Relaxed surfaces of K2MgB4N4H20 (I41/a)

Miller indices refer to the conventional cell with roughly a = 9.6 Å, c = 13.6 Å. A slab's termination, or an adsorbate's site, needn't be the most stable one. Unless it was free, the lattice is the bulk crystal's, which may come from another functional.

A (103) slab (24 B, 120 H, 12 K, 6 Mg and 24 N atoms), relaxed in r2SCAN with the first 119 atoms held:
186
Lattice="9.5234 0 0 -4.7617 15.7853 0 0 0 32.1312" pbc="T T F"
H 7.211 0.299 12.169
H 0.863 3.972 12.196
N -1.154 5.085 12.231
H 3.899 3.848 12.254
H 5.622 7.146 12.519
Mg -2.381 9.31 12.52
H 5.184 11.078 12.708
H 3.286 11.741 12.755
H -1.698 5.658 12.873
B 2.174 12.233 12.935
B 0.088 4.499 12.993
H 5.043 5.29 13.033
B -2.587 12.284 13.043
N 5.915 3.165 13.133
H 5.622 2.192 13.175
B 4.674 4.125 13.169
N 6.082 10.974 13.173
H 1.075 10.454 13.346
H -1.476 12.109 13.538
H 2.313 13.337 13.461
H 0.707 5.362 13.612
H -3.105 13.24 13.619
H -0.281 3.652 13.803
H 0.707 0.212 13.851
H 3.687 9.217 13.928
N 1.32 11.297 13.862
K 2.381 2.132 14.04
H 6.459 3.294 13.985
H -0.422 8.327 14.001
H 7.826 0.97 14.094
H 0.422 11.723 14.078
H 4.054 4.052 14.228
N -1.32 8.752 14.217
H 5.836 10.832 14.151
H 5.043 0.612 14.276
H 3.105 6.81 14.46
H 1.476 7.941 14.541
H -0.707 14.688 14.467
H 7.211 6.712 14.618
H -1.075 9.596 14.733
B 0.088 0.139 14.91
N 8.37 1.099 14.946
H 8.663 2.072 14.904
N 3.441 9.076 14.906
B 2.587 7.765 15.036
H 4.48 14.76 15.046
B -2.174 7.816 15.144
B -0.088 15.55 15.086
H 1.698 14.391 15.206
H 6.238 8.309 15.324
H 4.339 8.971 15.371
Mg 2.381 10.739 15.559
H 3.901 12.904 15.56
H 0.863 0.416 15.825
N 1.154 14.965 15.848
H 3.899 0.293 15.883
H 1.657 3.781 15.884
H 7.074 3.965 15.91
K 0 5.716 16.066
K 4.762 5.716 16.066
K -2.381 13.608 16.066
H 2.449 7.466 16.222
H -1.657 7.65 16.247
H 5.625 11.138 16.248
H -0.863 11.015 16.306
N 3.608 12.252 16.283
Mg 7.143 0.692 16.572
H 0.861 14.313 16.571
H 5.184 2.46 16.76
H 3.286 3.122 16.807
H 3.064 12.825 16.925
B 2.174 3.615 16.987
B 4.85 11.666 17.045
B 6.936 3.666 17.095
H 0.281 12.457 17.085
N 6.082 2.355 17.225
H 0.861 9.359 17.227
N 1.154 10.332 17.186
B -0.088 11.292 17.221
H 1.075 1.836 17.398
H 2.313 4.719 17.513
H 8.048 3.49 17.59
H 6.419 4.621 17.671
H 5.469 12.529 17.664
N 1.32 2.679 17.914
H 5.469 7.379 17.903
H 4.48 10.819 17.855
H 3.687 0.599 17.98
H 1.698 10.461 18.037
H 0.422 3.104 18.13
H 3.064 8.137 18.146
K -2.381 9.299 18.092
H 4.339 15.494 18.053
H 5.836 2.214 18.203
N 8.203 0.134 18.27
H 0.281 7.779 18.328
H -0.707 11.219 18.28
H -0.707 6.069 18.519
H -1.657 13.977 18.512
H -3.286 15.108 18.593
H 2.449 13.879 18.67
H 8.449 0.977 18.785
N 3.441 0.458 18.958
B 4.85 7.306 18.963
N 3.608 8.266 18.998
H 3.901 9.239 18.956
H 4.48 6.141 19.098
B -0.088 6.932 19.138
B -2.174 14.932 19.088
B 2.587 14.983 19.196
H 1.698 5.773 19.258
H 4.339 0.353 19.424
H 1.476 15.476 19.376
Mg 2.381 2.121 19.611
H 3.901 4.286 19.612
N 1.154 6.347 19.9
H -0.863 7.46 19.936
H 5.625 7.583 19.877
H 2.313 11.132 19.962
H 7.013 5.11 7.965
B 7.13 5.12 9.171
H 5.299 3.961 9.35
H 8.076 4.372 9.488
H 7.554 2.017 9.566
H 7.395 6.24 9.589
N 5.836 4.585 9.939
H -1.473 9.406 10.111
H 5.205 5.344 10.163
H 0.875 8.488 10.285
H 2.523 15.314 10.333
H 4.088 7.889 10.383
N 7.663 1.848 10.562
H 5.082 9.602 10.643
H 8.67 1.795 10.683
H -0.693 10.617 10.821
H 5.737 0.67 10.886
B 6.956 0.53 10.988
N -1.029 9.675 10.984
H 6.412 7.273 11.114
B 4.696 8.578 11.197
B 0.18 8.707 11.264
Mg 7.024 3.716 11.373
H -0.885 5.719 11.485
H -0.265 7.645 11.695
K 2.249 6.749 11.844
N 5.93 7.818 11.828
H 1.699 12.392 11.812
H -2.45 12.598 11.859
K 4.337 14.019 11.974
K 0.101 14.298 11.975
H 3.931 8.899 12.113
H 0.893 9.178 12.15
K 0.304 13.013 19.786
K 7.115 5.034 20.048
K 4.542 12.688 19.974
H 5.59 2.5 20.095
H 8.597 2.105 20.29
N 3.621 3.63 20.336
H -2.301 14.624 20.281
H 3.087 14.81 20.327
H 0.043 3.781 20.701
H 0.889 5.719 20.653
Mg 2.465 7.76 20.694
B 4.831 2.903 20.98
H 3.131 4.194 21.031
H 0.62 9.548 21.039
B -0.204 2.662 21.118
B 2.287 10.905 21.172
N 1.134 1.846 21.271
N 1.565 9.543 21.412
H 0.957 0.871 21.488
H 4.435 1.907 21.603
H 3.448 10.844 21.574
H 1.743 11.872 21.732
H 5.499 3.581 21.769
K 6.842 1.116 21.862
H 1.644 2.204 22.075
H 4.357 6.39 22.052
H -0.814 2.771 22.185
N 3.592 7.022 22.253
H 1.44 9.366 22.405
H 2.242 5.173 22.466
H 1.373 6.934 22.816
H 3.992 7.731 22.857
B 2.401 6.269 23.002
H 2.598 6.135 24.194

A (103) slab (40 B, 200 H, 20 K, 10 Mg and 40 N atoms), relaxed in r2SCAN with the first 121 atoms held:
310
Lattice="9.5234 0 0 -4.7617 15.7853 0 0 0 40.2355" pbc="T T F"
H 2.449 7.466 16.222
H -1.657 7.65 16.247
H 5.625 11.138 16.248
H -0.863 11.015 16.306
N 3.608 12.252 16.283
Mg 7.143 0.692 16.572
H 0.861 14.313 16.571
H 5.184 2.46 16.76
H 3.286 3.122 16.807
H 3.064 12.825 16.925
B 2.174 3.615 16.987
B 4.85 11.666 17.045
B 6.936 3.666 17.095
H 0.281 12.457 17.085
N 6.082 2.355 17.225
H 0.861 9.359 17.227
N 1.154 10.332 17.186
B -0.088 11.292 17.221
H 1.075 1.836 17.398
H 2.313 4.719 17.513
H 8.048 3.49 17.59
H 6.419 4.621 17.671
H 5.469 12.529 17.664
N 1.32 2.679 17.914
H 5.469 7.379 17.903
H 4.48 10.819 17.855
H 3.687 0.599 17.98
H 1.698 10.461 18.037
H 0.422 3.104 18.13
H 3.064 8.137 18.146
K -2.381 9.299 18.092
H 4.339 15.494 18.053
H 5.836 2.214 18.203
N 8.203 0.134 18.27
H 0.281 7.779 18.328
H -0.707 11.219 18.28
H -0.707 6.069 18.519
H -1.657 13.977 18.512
H -3.286 15.108 18.593
H 2.449 13.879 18.67
H 8.449 0.977 18.785
N 3.441 0.458 18.958
B 4.85 7.306 18.963
N 3.608 8.266 18.998
H 3.901 9.239 18.956
H 4.48 6.141 19.098
B -0.088 6.932 19.138
B -2.174 14.932 19.088
B 2.587 14.983 19.196
H 1.698 5.773 19.258
H 4.339 0.353 19.424
H 1.476 15.476 19.376
Mg 2.381 2.121 19.611
H 3.901 4.286 19.612
N 1.154 6.347 19.9
H -0.863 7.46 19.936
H 5.625 7.583 19.877
H -3.105 10.948 19.936
H 2.313 11.132 19.962
K 7.143 4.99 20.118
K 0 12.883 20.118
K 4.762 12.883 20.118
H 5.625 2.52 20.3
N 3.608 3.633 20.335
H -2.313 14.633 20.274
H 3.105 14.817 20.299
H 8.66 2.397 20.358
H 0.861 5.694 20.623
Mg 2.381 7.859 20.624
H 0.422 9.627 20.812
H -1.476 10.289 20.859
H 3.064 4.207 20.977
B -2.587 10.782 21.039
B 4.85 3.048 21.097
H 0.281 3.838 21.137
B 2.174 10.833 21.148
N 1.154 1.714 21.238
H 0.861 0.741 21.279
B -0.088 2.674 21.273
N 1.32 9.522 21.277
H 5.836 9.003 21.451
H 3.286 10.657 21.642
H -2.449 11.886 21.565
H 5.469 3.91 21.716
H 1.657 11.788 21.723
H 4.48 2.2 21.907
H -1.075 7.766 22.032
N 6.082 9.846 21.966
H 0.707 14.546 21.955
K 7.143 0.681 22.144
H 1.698 1.842 22.089
H 4.339 6.876 22.106
H 5.184 10.271 22.182
H -1.698 15.304 22.199
H -0.707 2.6 22.332
N 3.441 7.301 22.322
H 1.075 9.381 22.256
H -4.48 14.946 22.38
H 7.866 5.359 22.564
H 6.238 6.489 22.646
H 4.054 13.236 22.571
H 2.449 5.261 22.722
H 3.687 8.144 22.837
H 3.901 0.621 23.009
N -1.32 7.625 23.01
B 0.088 14.473 23.015
N -1.154 15.433 23.05
B 7.349 6.314 23.14
B 2.587 6.365 23.248
H -0.281 13.308 23.15
B 4.674 14.099 23.191
H -3.064 12.94 23.31
H 1.476 6.858 23.429
H -0.422 7.52 23.476
Mg -2.381 9.288 23.663
H -0.861 11.453 23.664
H 0.863 14.75 23.93
H 6.419 2.33 23.989
H 2.313 2.514 24.014
N -3.608 13.514 23.952
H 3.899 14.627 23.988
H 7.156 4.994 7.758
B 7.325 4.938 8.955
H 8.112 4 9.202
H 5.35 4.088 9.243
H -1.686 5.962 9.389
H 7.631 1.65 9.643
N 5.995 4.65 9.787
H 5.497 5.51 9.987
H -0.896 9.28 10.028
H 4.492 7.388 10.397
H 1.083 7.916 10.406
H 5.326 9.193 10.496
N 7.654 1.654 10.659
H 2.301 15.166 10.664
H 6.995 7.145 10.824
H -0.087 10.424 10.811
H 8.642 1.582 10.887
N -0.524 9.521 10.942
H -0.195 4.87 11.042
H 5.631 0.69 11.132
B 5.119 8.161 11.122
B 6.836 0.46 11.234
Mg 7.139 3.66 11.176
B 0.555 8.451 11.368
N 6.494 7.561 11.608
H -2.302 12.774 11.74
N -0.698 4.704 11.911
K 2.627 6.432 11.89
H 2.036 12.395 11.907
H 5.58 10.885 12.044
H 0.018 7.575 12.061
H 4.444 8.429 12.123
H 1.419 8.981 12.06
K 0.091 14.171 12.053
H -0.947 5.643 12.213
K 4.269 14.128 12.181
H 6.335 6.796 12.257
Mg -2.022 9.202 12.341
H 7.086 0.304 12.435
H 3.931 3.795 12.411
H 0.491 2.865 12.568
N -3.207 10.913 12.744
B -2.546 12.322 12.859
H 5.919 2.315 13.03
N 6.102 3.314 12.98
B 0.165 3.979 12.982
H 4.999 5.324 13.135
B 2.242 12.256 13.115
B 4.789 4.115 13.232
H 1.216 10.396 13.24
H 1.199 4.59 13.302
H 3.411 11.902 13.253
H -1.491 12.257 13.503
H -3.259 13.138 13.456
H 5.835 10.69 13.612
H 6.766 3.489 13.731
H 2.129 13.363 13.653
H 0.722 0.181 13.792
H 3.603 9.152 13.848
N 1.303 11.232 13.821
H 0.355 11.579 13.932
H -0.493 3.83 14.013
H 7.861 0.972 14.122
K 2.516 2.175 14.119
H -0.344 8.565 14.181
N -1.301 8.896 14.291
H 4.333 3.907 14.365
H 2.951 6.77 14.447
H -0.725 14.833 14.43
H 4.985 0.799 14.475
H 7.291 6.812 14.544
H 1.389 7.977 14.632
N 3.406 9.042 14.843
H -1.209 9.774 14.794
B 0.123 0.099 14.874
H 8.731 2.039 14.921
N 8.421 1.07 14.968
B 2.523 7.761 15.037
H 4.507 14.718 14.995
B -2.142 7.887 15.134
H 1.649 14.434 15.182
B -0.125 15.629 15.161
H 6.252 8.338 15.322
H 4.329 8.922 15.254
Mg 2.38 10.719 15.518
H 3.894 12.893 15.549
K 0.136 5.798 15.714
H 0.929 0.34 15.775
K 4.993 5.879 15.814
H 1.646 3.771 15.894
H 7.082 3.961 15.917
K -2.412 13.555 15.917
N 1.128 14.988 15.861
H 3.836 0.236 16.008
K 0.133 4.365 23.97
K 4.841 4.337 24.097
K 2.289 12.287 24.057
H 7.217 6.016 24.33
H 3.103 6.179 24.346
H 0.894 9.708 24.392
N -1.13 10.805 24.406
H 0.355 1.024 24.606
H 3.87 9.583 24.65
Mg -2.432 15.08 24.633
H 5.608 12.85 24.658
H 7.926 1.575 25.044
H -1.691 11.38 25.032
B 6.848 2.154 25.121
N 1.177 0.915 25.193
B 2.054 2.216 25.176
B 0.128 10.264 25.17
N 5.955 8.899 25.341
H 5.677 7.92 25.369
H 5.034 11.003 25.417
H 5.613 0.46 25.456
B 4.705 9.818 25.515
H 7.023 3.252 25.647
H 1.486 3.161 25.718
H 0.756 11.158 25.741
H 3.102 2.021 25.785
N 5.857 1.291 25.989
H -0.215 9.457 26.035
H 0.792 0.79 26.126
H 4.971 1.771 26.123
H 0.742 5.736 26.131
K 2.333 7.759 26.064
H 3.31 15.023 26.149
H 4.897 6.434 26.235
H -1.639 6.604 26.189
H 6.562 9.005 26.152
H -0.461 14.342 26.235
N -1.391 14.709 26.427
H 3.971 4.725 26.568
H 4.159 9.673 26.629
H 2.908 12.6 26.704
H -1.22 15.63 26.829
H -0.833 7.807 26.887
N -1.12 6.844 27.031
H -2.2 12.666 27.011
B 4.601 5.633 27.12
H 1.246 13.598 27.104
N 3.141 14.891 27.145
H 6.423 4.54 27.196
B 0.116 5.894 27.183
B 2.438 13.513 27.392
B -2.112 13.805 27.461
H -0.255 4.783 27.556
H 4.066 14.928 27.562
Mg 6.825 0.816 27.748
H -2.317 10.041 27.737
H -3.254 14.224 27.68
N 5.89 5.124 27.837
H 8.33 2.982 27.865
H 3.854 6.187 27.928
K 5.037 11.779 27.91
H 0.895 6.348 28.021
H 0.512 1.165 28.147
K 2.23 3.706 28.111
K -0.094 11.466 28.096
H 3.505 1.147 28.313
H 5.374 8.525 28.407
N 8.074 2.274 28.548
H 5.651 4.504 28.607
H 2.536 13.187 28.58
H -1.526 13.734 28.562
Mg 7.129 6.578 28.688
H 4.816 2.556 28.772
B -2.399 9.692 28.916
N 6.183 8.449 29.016
B -0.183 1.554 29.09
B 4.329 1.503 29.154
H 0.321 15.241 29.211
N 5.449 0.4 29.269
H 7.619 2.8 29.293
H -1.268 9.411 29.311
H -2.784 10.673 29.573
H 9.005 0.556 29.741
H 0.531 2.249 29.824
H 5.804 8.337 29.951
K -2.816 15.712 29.976
H 5.919 0.459 30.166
H 3.749 1.715 30.221
H -0.52 5.596 30.398
N -1.354 6.167 30.412
H 6.923 4.253 30.577
H 5.905 5.968 30.618
B 6.926 5.393 31.034
H -1.118 6.98 30.967
H 6.911 5.375 32.249

A (100) slab (24 B, 120 H, 12 K, 6 Mg and 24 N atoms), relaxed in r2SCAN with the first 100 atoms held:
186
Lattice="9.5234 0 0 0 13.433 0 0 0 31.5713" pbc="T T F"
N 1.154 2.978 12.084
N 5.915 10.455 12.084
N 3.441 0.381 12.251
H 1.698 3.803 12.33
H 6.459 9.63 12.33
N 8.203 13.052 12.251
H 4.339 0.757 12.544
H 2.313 5.831 12.542
H 7.074 7.603 12.542
H 9.101 12.676 12.544
H 6.419 5.729 12.698
H 1.657 7.704 12.698
H 0.861 2.601 12.983
H 5.622 10.832 12.983
H 6.238 0.433 13.123
H 1.476 13 13.123
B 6.936 6.657 13.317
B 2.174 6.776 13.317
K 7.143 3.358 13.405
K 2.381 10.075 13.405
B 7.349 0.06 13.493
B 2.587 13.373 13.493
H 8.048 6.284 13.686
H 3.286 7.149 13.686
H 3.901 4.115 13.827
H 8.663 9.318 13.827
H 7.866 0.987 14.112
H 3.105 12.446 14.112
H 2.449 0.886 14.268
H 0.422 5.96 14.265
H 5.184 7.474 14.265
H 7.211 12.547 14.268
H 3.064 2.914 14.479
H 7.826 10.519 14.479
N 1.32 6.336 14.558
N 6.082 7.097 14.558
N 3.608 3.739 14.725
N 8.37 9.694 14.725
H 0.281 2.926 14.881
H 5.043 10.507 14.881
H 5.469 2.371 15.062
H 5.836 6.272 15.102
H 1.075 7.161 15.102
H 0.707 11.062 15.062
B 4.85 3.298 15.579
B 0.088 10.135 15.579
H 5.625 4.244 15.717
H 0.863 9.189 15.717
K 0 0 15.786
K 4.762 0 15.786
Mg 2.381 5.037 15.786
Mg 7.143 8.396 15.786
H 8.66 4.244 15.854
H 3.899 9.189 15.854
B 9.436 3.298 15.992
B 4.674 10.135 15.992
H 8.816 2.371 16.509
H 8.449 6.272 16.469
H 3.687 7.161 16.469
H 4.054 11.062 16.509
H 4.48 2.926 16.691
H 9.242 10.507 16.691
N 1.154 3.739 16.846
N 5.915 9.694 16.846
N 3.441 6.336 17.013
N 8.203 7.097 17.013
H 1.698 2.914 17.092
H 6.459 10.519 17.092
H 2.313 0.886 17.303
H 4.339 5.96 17.306
H 9.101 7.474 17.306
H 7.074 12.547 17.303
H 6.419 0.987 17.459
H 1.657 12.446 17.459
H 0.861 4.115 17.744
H 5.622 9.318 17.744
H 6.238 6.284 17.885
H 1.476 7.149 17.885
B 6.936 0.06 18.079
B 2.174 13.373 18.079
K 7.143 3.358 18.167
K 2.381 10.075 18.167
B 7.349 6.657 18.254
B 2.587 6.776 18.254
H 8.048 0.433 18.448
H 3.286 13 18.448
H 3.901 2.601 18.589
H 8.663 10.832 18.589
H 7.866 5.729 18.874
H 3.105 7.704 18.874
H 0.422 0.757 19.027
H 2.449 5.831 19.03
H 7.211 7.603 19.03
H 5.184 12.676 19.027
H 3.064 3.803 19.241
H 7.826 9.63 19.241
N 1.32 0.381 19.32
N 6.082 13.052 19.32
N 3.608 2.978 19.487
N 8.37 10.455 19.487
H 0.696 0.852 7.447
H 2.657 0.947 7.859
H 6.918 12.745 7.978
B 1.541 1.189 8.271
H 6.334 1.202 8.309
K 8.432 2.59 8.333
H 1.451 2.411 8.458
B 6.756 0.164 8.829
H 8.854 11.193 9.183
H 4.303 2.201 9.298
H 7.823 9.979 9.323
H 7.852 0.396 9.363
H 3.312 3.438 9.391
H 4.971 12.647 9.57
H 1.662 12.938 9.613
N 1.334 0.464 9.674
H 0.344 0.366 9.884
N 8.379 10.623 9.876
N 3.849 2.807 9.978
N 5.807 13.067 9.959
H 0.517 8.988 10.144
H 0.309 4.056 10.237
H 5.549 4.415 10.192
H 5.056 9.431 10.215
H 5.492 0.405 10.539
B 4.918 3.556 10.834
B 9.415 9.852 10.772
Mg 2.394 1.67 10.982
H 8.66 2.62 11.024
Mg 7.08 11.804 11.003
H 3.876 10.823 11.057
K 4.529 6.703 11.234
H 0.692 10.649 11.244
H 5.717 2.738 11.271
B 9.446 3.526 11.282
K 9.264 6.782 11.293
B 4.676 9.923 11.277
H 8.443 0.442 11.703
H 8.81 9.306 11.702
H 3.689 12.98 11.722
H 4.369 4.121 11.79
H 8.838 4.383 11.92
H 4.089 9.042 11.915
H 5.447 4.383 19.652
H 0.672 9.042 19.656
H 0.393 4.121 19.782
H 1.072 12.98 19.849
H 5.842 0.442 19.869
H 5.475 9.306 19.87
H 8.568 2.738 20.3
B 4.84 3.526 20.29
K 0.232 6.703 20.337
K 5.021 6.782 20.279
B 0.085 9.923 20.295
H 4.07 10.649 20.328
H 5.625 2.62 20.547
H 0.886 10.823 20.514
Mg 2.368 1.67 20.589
Mg 7.205 11.804 20.568
B 9.367 3.556 20.737
B 4.87 9.852 20.8
H 8.793 0.405 21.032
H 4.453 4.056 21.335
H 8.736 4.415 21.38
H 4.245 8.988 21.427
H 9.229 9.431 21.357
N 0.913 2.807 21.594
N 8.478 13.067 21.613
H 4.418 0.366 21.687
N 5.906 10.623 21.695
N 3.427 0.464 21.897
H 9.315 12.647 22.001
H 3.099 12.938 21.958
H 6.433 0.396 22.209
H 1.45 3.438 22.18
H 6.463 9.979 22.248
H 0.458 2.201 22.274
H 5.431 11.193 22.389
B 7.529 0.164 22.743
H 3.31 2.411 23.113
K 5.853 2.59 23.238
B 3.221 1.189 23.3
H 7.951 1.202 23.262
H 7.367 12.745 23.593
H 2.104 0.947 23.712
H 4.066 0.852 24.124

A (112) slab (24 B, 120 H, 12 K, 6 Mg and 24 N atoms), relaxed in r2SCAN with the first 108 atoms held:
186
Lattice="9.511 0 0 0 13.4682 0 0 0 32.6537" pbc="T T F"
H 4.861 12.225 12.082
H 0.676 4.379 12.279
N 8.121 3.301 12.407
H 7.553 4.143 12.443
H 2.378 6.746 12.535
H 4.455 9.66 12.47
N 7.954 0.066 12.574
H 0.215 9.443 12.596
H 4.728 1.374 12.656
H 4.902 3.929 12.664
H 8.933 0.277 12.764
H 7.121 5.895 13.331
H 6.409 7.746 13.258
H 8.309 3.09 13.386
N 2.137 11.903 13.633
H 3.259 0.441 13.663
H 6.091 12.81 13.719
H 1.267 0.562 13.787
B 2.464 6.818 13.76
H 1.849 8.858 13.83
K 2.359 3.367 13.949
H 3.443 8.728 13.937
K 7.115 10.101 13.949
B 7.216 13.26 13.932
B 7.013 6.942 13.966
H 1.275 11.475 13.961
H 3.451 6.172 14.111
H 2.869 11.344 14.069
B 2.254 13.384 14.139
H 1.46 6.293 14.235
H 8.138 7.393 14.18
N 2.581 8.3 14.265
H 5.921 3.644 14.512
H 7.108 0.839 14.567
H 7.82 12.456 14.64
H 5.297 6.457 15.134
H 9.327 2.805 15.234
H 9.501 5.36 15.243
N 6.275 6.668 15.324
H 4.503 10.76 15.303
H 0.264 10.542 15.428
H 2.34 13.456 15.363
H 6.677 2.591 15.455
N 6.108 3.433 15.491
H 4.042 2.355 15.62
H 9.368 7.977 15.817
H 6.238 7.51 15.893
N 9.171 4.933 16.104
B 4.748 3.159 16.225
B 0.165 3.451 16.222
K 4.731 0 16.327
K 9.486 0 16.327
H 1.389 3.379 16.311
H 4.113 4.206 16.332
Mg 7.108 5.051 16.327
Mg 2.353 8.418 16.327
H 5.348 9.262 16.322
H 8.073 10.089 16.342
B 9.296 10.017 16.431
B 4.714 10.309 16.429
N 0.29 8.536 16.55
H 0.093 5.491 16.837
H 3.224 5.958 16.761
H 5.42 11.113 17.034
H 9.198 2.926 17.226
N 3.353 10.035 17.163
H 2.785 10.877 17.199
H 7.121 0.012 17.291
N 3.186 6.8 17.33
H 4.958 2.708 17.351
H 9.471 8.108 17.411
H 0.135 10.663 17.419
H 4.165 7.011 17.52
H 1.641 1.012 18.014
H 3.541 9.824 18.142
H 2.353 12.629 18.087
N 6.88 5.169 18.389
H 8.002 7.175 18.418
B 7.207 0.084 18.515
H 1.323 6.076 18.474
H 6.01 7.296 18.542
H 6.592 2.124 18.585
B 2.245 0.208 18.721
H 8.186 1.993 18.692
K 2.347 3.367 18.705
H 6.018 4.741 18.717
B 2.448 6.526 18.688
K 7.102 10.101 18.705
H 7.612 4.61 18.824
H 3.37 0.659 18.935
B 6.997 6.65 18.894
H 8.194 12.906 18.867
N 7.324 1.566 19.02
H 6.203 13.027 18.991
H 2.34 7.573 19.322
H 1.153 10.378 19.267
H 3.052 5.722 19.395
H 0.529 13.191 19.89
H 4.559 9.539 19.99
H 4.733 12.095 19.998
H 9.246 4.026 20.058
H 7.083 6.722 20.118
N 1.507 13.402 20.08
H 5.007 3.808 20.184
H 1.909 9.325 20.211
N 1.34 10.167 20.246
H 8.785 9.089 20.375
H 4.6 1.243 20.572
H 7.133 13.129 8.106
H 2.094 0.332 8.231
H 6.802 2.043 8.93
H 2.718 12.092 9.076
H 8.397 1.914 9.152
B 2.565 13.315 9.241
B 7.384 0.014 9.254
K 7.124 10.721 9.329
H 3.669 0.33 9.482
N 7.506 1.554 9.473
H 8.423 12.931 9.615
H 1.311 10.411 9.804
H 6.482 13.065 9.989
H 0.664 13.432 10.25
N 1.639 0.045 10.524
H 4.583 9.528 10.47
H 4.641 12.105 10.49
H 9.175 4.197 10.584
H 5.327 3.838 10.74
H 8.889 8.957 10.81
H 2.049 9.415 10.83
N 1.384 10.182 10.791
H 1.723 0.987 10.887
H 4.603 1.267 11.05
H 0.564 2.604 11.41
H 3.464 3.503 11.372
B 0.017 9.828 11.439
N 4.425 11.644 11.37
Mg 7.134 1.677 11.514
B 4.929 10.175 11.464
H 8.813 10.823 11.494
Mg 2.362 11.896 11.538
B 4.651 3.311 11.631
B 9.453 3.625 11.635
H 6.16 10.076 11.557
K 4.753 6.293 11.687
N 5.059 1.805 11.789
K 9.361 6.676 11.952
H 7.985 12.712 11.98
H 1.485 0.758 20.675
K 0.122 6.7 20.657
N 4.418 11.641 20.859
B 9.508 9.875 20.982
H 6.147 10.063 21.04
B 4.916 10.167 20.979
Mg 7.13 1.653 21.117
H 0.715 2.652 21.093
K 4.698 6.337 21.077
H 8.867 10.914 21.095
B 4.617 3.307 21.239
B 0.005 3.637 21.197
Mg 2.344 11.839 21.177
N 5.056 1.804 21.297
H 3.406 3.5 21.312
H 8.241 12.715 21.479
H 4.821 12.218 21.596
H 0.659 4.508 21.784
N 8.186 3.265 21.938
N 8.133 0.091 22.031
H 7.558 4.056 22.042
H 4.454 9.628 21.991
H 0.203 9.394 22.1
H 4.717 1.394 22.164
H 5.159 3.935 22.156
H 9.08 0.354 22.302
H 3.124 0.094 22.459
H 8.395 2.978 22.891
H 6.199 12.807 23.011
H 1.329 0.523 23.188
K 7.348 10.527 23.163
N 1.922 11.771 23.196
B 7.239 13.394 23.323
B 2.325 13.308 23.371
H 0.991 11.609 23.556
H 6.94 1.029 23.747
H 2.529 11.177 23.746
H 7.807 12.766 24.222
H 2.846 0.082 24.438
